Relaxed structures from a DFT study of SiH2(NEt2)2 adsorbed on bare C54-TiSi2(001)

They can include metastable forms and reference structures, such as a clean host or a free molecule. Learned potentials proposed many of the starting structures, and made any amorphous part.

A slab (64 Si and 32 Ti atoms), relaxed in rev-vdW-DF2 with the first 48 atoms held:
96
Lattice="12.6175 0 0 -1.7729 12.5619 0 0 0 30.168" pbc="T T F"
Si 4.99 0.255 5.028
Ti 2.255 0.785 5.028
Si 12.138 1.314 5.028
Si 9.5 1.826 5.028
Ti 6.765 2.355 5.028
Si 4.03 2.885 5.028
Si 1.392 3.396 5.028
Ti 11.275 3.926 5.028
Si 8.541 4.455 5.028
Si 5.902 4.967 5.028
Ti 3.168 5.496 5.028
Si 0.432 6.026 5.028
Si 10.412 6.536 5.028
Ti 7.678 7.066 5.028
Si 4.942 7.595 5.028
Si 2.305 8.107 5.028
Ti -0.43 8.636 5.028
Si 9.453 9.166 5.028
Si 6.814 9.677 5.028
Ti 4.08 10.207 5.028
Si 1.344 10.736 5.028
Si -1.293 11.247 5.028
Ti 8.59 11.777 5.028
Si 5.855 12.306 5.028
Ti 0 0 7.167
Si 9.883 0.53 7.167
Si 7.244 1.041 7.167
Ti 4.51 1.571 7.167
Si 1.775 2.1 7.167
Si 11.755 2.611 7.167
Ti 9.02 3.141 7.167
Si 6.285 3.67 7.167
Si 3.647 4.181 7.167
Ti 0.912 4.71 7.167
Si 10.795 5.24 7.167
Si 8.157 5.751 7.167
Ti 5.422 6.281 7.167
Si 2.688 6.811 7.167
Si 0.049 7.322 7.167
Ti 9.932 7.852 7.167
Si 7.197 8.381 7.167
Si 4.559 8.892 7.167
Ti 1.825 9.421 7.167
Si -0.91 9.951 7.167
Si 9.069 10.462 7.167
Ti 6.334 10.992 7.167
Si 3.6 11.521 7.167
Si 0.961 12.032 7.167
Ti 6.309 0 9.299
Si 3.565 0.58 9.34
Si 0.907 1.07 9.315
Si 8.113 2.071 9.315
Si 5.456 2.56 9.34
Ti 2.712 3.14 9.299
Si -0.031 3.719 9.342
Si 9.928 4.211 9.315
Si 4.514 5.212 9.314
Si 1.856 5.701 9.34
Ti -0.886 6.281 9.299
Si 8.989 6.86 9.34
Si 6.331 7.352 9.315
Si 0.917 8.351 9.315
Si 10.876 8.842 9.341
Ti 8.133 9.422 9.299
Si 5.391 10.001 9.341
Si 2.733 10.491 9.314
Si 9.937 11.492 9.315
Si 7.279 11.982 9.342
Ti 10.819 1.571 9.392
Ti 7.221 4.712 9.393
Ti 3.623 7.852 9.393
Ti 0.026 10.992 9.393
Ti 8.643 0.745 11.445
Ti 0.377 2.396 11.446
Ti 5.046 3.886 11.442
Ti 9.396 5.538 11.445
Ti 1.446 7.023 11.444
Ti 5.8 8.68 11.445
Ti 10.469 10.166 11.444
Ti 2.201 11.818 11.443
Si 11.343 0.058 11.46
Si 5.873 1.199 11.53
Si 3.148 1.941 11.53
Si 10.294 3.083 11.46
Si 7.749 3.2 11.46
Si 2.279 4.335 11.53
Si -0.454 5.084 11.532
Si 6.692 6.224 11.46
Si 4.149 6.338 11.459
Si 11.295 7.479 11.528
Si 8.571 8.224 11.529
Si 3.098 9.365 11.46
Si 0.554 9.478 11.46
Si 7.702 10.616 11.532
Si 4.968 11.368 11.532
Si -0.502 12.503 11.46
